Relaxed structures: Ibam SiSe2(110) on F-43m GaAs(100)

2 cells of SiSe2(110) on 4 of GaAs(100), with [001] along [001]; the film is strained by −0.5% and −3.4% in the plane and +0.7% along its normal. The learned potential PET-MAD placed the film on the substrate, for up to three pairs of terminations. DFT then relaxed up to 6 Å on each side of the interface, with the rest of the substrate held and the rest of the film rigid, and the same atoms of each slab alone.

The interface (32 As, 32 Ga, 32 Se and 16 Si atoms), relaxed in r2SCAN+rVV10:
112
Lattice="3.9949 3.9949 0 -7.9899 7.9899 0 0 0 56" pbc="T T F"
Ga 0.001 -0.001 7.194
Ga -3.994 3.994 7.194
As -0.006 2.286 7.289
As -0.003 5.702 7.288
As -4.001 6.281 7.289
As -3.998 9.697 7.288
Ga 1.994 1.995 8.796
Ga -2.001 5.99 8.796
Ga 1.993 5.991 8.795
Ga -2.002 9.986 8.795
As -2 3.992 10.244
As 1.999 3.991 10.242
As -5.995 7.987 10.244
As -1.996 7.986 10.242
Ga 0 0 11.651
Ga -3.995 3.995 11.651
Ga 0 3.995 11.651
Ga -3.995 7.99 11.651
As 0 1.997 13.064
As -3.995 5.992 13.064
As 0 5.992 13.064
As -3.995 9.987 13.064
Ga -1.998 1.998 14.476
Ga 1.997 1.998 14.476
Ga -5.992 5.992 14.476
Ga -1.998 5.992 14.476
As -1.998 3.995 15.889
As 1.997 3.995 15.889
As -5.992 7.99 15.889
As -1.998 7.99 15.889
Ga 0 0 17.301
Ga -3.995 3.995 17.301
Ga 0 3.995 17.301
Ga -3.995 7.99 17.301
As 0 1.997 18.713
As -3.995 5.992 18.713
As 0 5.992 18.713
As -3.995 9.987 18.713
Ga -1.998 1.998 20.126
Ga 1.998 1.997 20.126
Ga -5.992 5.992 20.126
Ga -1.998 5.992 20.126
As -1.998 3.995 21.538
As 1.997 3.995 21.538
As -5.992 7.99 21.538
As -1.998 7.99 21.538
Ga -0.002 3.992 22.944
Ga -3.994 7.994 22.944
Ga 0 0.001 22.956
Ga -3.995 3.996 22.958
As -0.011 2.004 24.359
As -4.001 6.006 24.356
As 0.003 5.98 24.356
As -3.987 9.982 24.36
Ga 1.995 2 25.767
Ga -5.988 5.996 25.803
Ga -1.999 5.993 25.773
Ga 1.991 5.991 25.803
As -2.304 4.008 27.275
As 2.272 3.961 27.28
As -6.273 8.027 27.28
As -1.696 7.979 27.276
Ga -0.016 4.029 27.63
Ga -3.986 7.964 27.617
Se -0.256 1.911 29.96
Se -0.145 5.728 29.977
Se -3.857 6.252 29.974
Se -3.741 10.074 29.962
Si -0.205 3.803 31.24
Si 1.81 5.8 31.172
Si -5.807 6.178 31.176
Si -3.789 8.176 31.232
Se -2.091 3.654 32.484
Se 1.678 3.948 32.479
Se -5.672 8.038 32.474
Se -1.912 8.325 32.486
Se -1.956 5.949 35.159
Se -3.953 11.941 35.159
Se 0.588 3.391 36.442
Se -1.409 9.384 36.442
Si 0.805 1.184 36.911
Si 2.799 3.195 36.906
Si -3.194 5.193 36.906
Si -1.193 7.176 36.911
Se -2.976 2.986 37.376
Se -4.974 8.979 37.376
Se 3.566 4.418 38.658
Se -2.426 6.416 38.658
Se 0.279 3.714 40.293
Se -1.718 9.707 40.293
Se 0.825 7.149 41.577
Se -5.167 9.147 41.577
Si -0.959 2.958 42.04
Si 1.042 4.942 42.045
Si -4.951 6.939 42.045
Si -2.957 8.95 42.04
Se -0.742 0.752 42.511
Se -2.739 6.744 42.511
Se -0.192 4.181 43.793
Se -2.189 10.174 43.793
Se -3.56 3.561 45.4
Se -5.558 9.554 45.4
Se -1.017 1.02 46.756
Se -3.015 7.013 46.756
Si -2.791 4.787 47.148
Si -0.793 6.787 47.147
Si -6.785 8.784 47.147
Si -4.788 10.78 47.148
Se -0.57 4.567 47.56
Se -6.562 6.565 47.56
Se 1.978 2.016 48.892
Se -4.014 4.014 48.892

The strained slab of Ibam SiSe2(110) alone (32 Se and 16 Si atoms), relaxed in r2SCAN+rVV10:
48
Lattice="3.9949 3.9949 0 -7.9899 7.9899 0 0 0 32" pbc="T T F"
Se 1.859 6.105 6.589
Se -4.131 8.1 6.593
Se -1.584 5.553 7.91
Se -3.581 11.546 7.908
Si -1.364 3.333 8.334
Si 0.637 5.334 8.334
Si -5.357 7.332 8.338
Si -3.363 9.326 8.338
Se 0.862 3.107 8.727
Se -1.138 9.102 8.738
Se 1.405 6.56 10.086
Se -4.593 8.563 10.089
Se -1.958 5.939 11.684
Se -3.956 11.931 11.684
Se 0.585 3.382 12.967
Se -1.412 9.374 12.967
Si 0.802 1.174 13.436
Si 2.796 3.185 13.431
Si -3.196 5.183 13.431
Si -1.195 7.167 13.436
Se 1.016 6.971 13.901
Se -4.977 8.969 13.901
Se 3.563 4.408 15.184
Se -2.429 6.406 15.184
Se 0.276 3.704 16.819
Se -1.721 9.697 16.819
Se 0.823 7.139 18.102
Se -5.17 9.137 18.102
Si -0.962 2.948 18.565
Si 1.039 4.932 18.57
Si -4.953 6.929 18.57
Si -2.959 8.941 18.565
Se 3.25 4.737 19.036
Se -2.742 6.734 19.036
Se -0.194 4.171 20.318
Se -2.192 10.164 20.318
Se 0.432 7.546 21.925
Se -5.561 9.544 21.925
Se 2.975 5.005 23.281
Se -3.017 7.003 23.281
Si -2.793 4.777 23.673
Si -0.795 6.777 23.672
Si -6.788 8.774 23.672
Si -4.791 10.77 23.673
Se -0.572 4.557 24.085
Se -2.57 10.55 24.085
Se 1.975 2.006 25.417
Se -0.022 7.999 25.417

The interface (32 As, 32 Ga, 32 Se and 16 Si atoms), relaxed in r2SCAN+rVV10:
112
Lattice="3.9949 3.9949 0 -7.9899 7.9899 0 0 0 57.6" pbc="T T F"
As 0.002 5.972 6.792
As -3.993 9.967 6.792
Ga -1.498 5.989 8.577
Ga 1.494 5.989 8.584
Ga -5.493 9.984 8.577
Ga -2.501 9.984 8.584
As -1.999 3.994 9.903
As 1.998 3.991 9.905
As -5.993 7.989 9.903
As -1.997 7.986 9.905
Ga 0 0.022 11.337
Ga -3.995 4.017 11.337
Ga -0.001 3.974 11.336
Ga -3.996 7.969 11.336
As 0 1.997 12.751
As -3.995 5.992 12.751
As 0 5.992 12.751
As -3.995 9.987 12.751
Ga -1.998 1.998 14.164
Ga 1.997 1.998 14.164
Ga -5.992 5.992 14.164
Ga -1.998 5.992 14.164
As -1.998 3.995 15.576
As 1.997 3.995 15.576
As -5.992 7.99 15.576
As -1.998 7.99 15.576
Ga 0 0 16.989
Ga -3.995 3.995 16.989
Ga 0 3.995 16.989
Ga -3.995 7.99 16.989
As 0 1.997 18.401
As -3.995 5.992 18.401
As 0 5.992 18.401
As -3.995 9.987 18.401
Ga -1.998 1.998 19.814
Ga 1.998 1.997 19.814
Ga -5.992 5.992 19.814
Ga -1.998 5.992 19.814
As -1.998 3.995 21.226
As 1.997 3.995 21.226
As -5.992 7.99 21.226
As -1.998 7.99 21.226
Ga 0 0 22.638
Ga -3.995 3.995 22.638
Ga 0 3.995 22.638
Ga -3.995 7.99 22.638
As -0.001 5.992 24.048
As -3.997 9.988 24.029
As -0.023 1.996 24.055
As -3.985 5.994 24.055
Ga -5.987 9.99 25.43
Ga -2.013 9.987 25.442
Ga -1.976 5.992 25.478
Ga 1.966 5.996 25.49
As -2.004 4.004 26.93
As 1.984 3.963 26.891
As -5.999 7.998 26.857
As -1.997 8.011 26.894
Ga 0.001 0.474 28.204
Ga 0.002 3.435 28.244
Ga -4.012 4.558 28.245
Ga -4.011 7.512 28.202
As -0.116 1.926 30.017
As -3.977 6.064 30.017
Se -3.223 10.605 31.918
Se -1.046 4.639 32.014
Se -0.543 8.098 33.256
Se 1.348 2.056 33.357
Si -2.323 3.89 33.73
Si -6.402 7.809 33.668
Si -4.409 9.82 33.687
Si -0.333 5.89 33.758
Se -4.164 7.58 33.985
Se 1.886 5.668 34.178
Se -3.581 11.001 35.441
Se -1.601 5.143 35.487
Se 1.056 2.449 37.055
Se -0.941 8.442 37.055
Se 1.603 5.884 38.338
Se -4.39 7.882 38.338
Si -0.182 1.693 38.802
Si 1.819 3.677 38.807
Si -4.173 5.674 38.807
Si -2.179 7.686 38.802
Se -1.962 5.479 39.272
Se -3.959 11.472 39.272
Se 0.586 2.916 40.555
Se -1.412 8.909 40.555
Se 1.294 6.207 42.189
Se -4.699 8.205 42.189
Se -2.155 5.647 43.473
Se -4.153 11.64 43.473
Si -1.939 3.44 43.941
Si 0.055 5.451 43.936
Si -5.937 7.449 43.936
Si -3.936 9.432 43.941
Se 0.273 3.245 44.407
Se -1.725 9.237 44.407
Se 0.823 6.674 45.689
Se -5.17 8.671 45.689
Se 3.446 4.057 47.296
Se -2.546 6.054 47.296
Se -0.003 3.513 48.652
Se -2 9.505 48.652
Si 0.221 1.288 49.044
Si 2.219 3.287 49.043
Si -3.773 5.285 49.043
Si -1.776 7.28 49.044
Se 0.445 7.06 49.456
Se -5.548 9.058 49.456
Se 2.993 4.509 50.788
Se -3 6.507 50.788
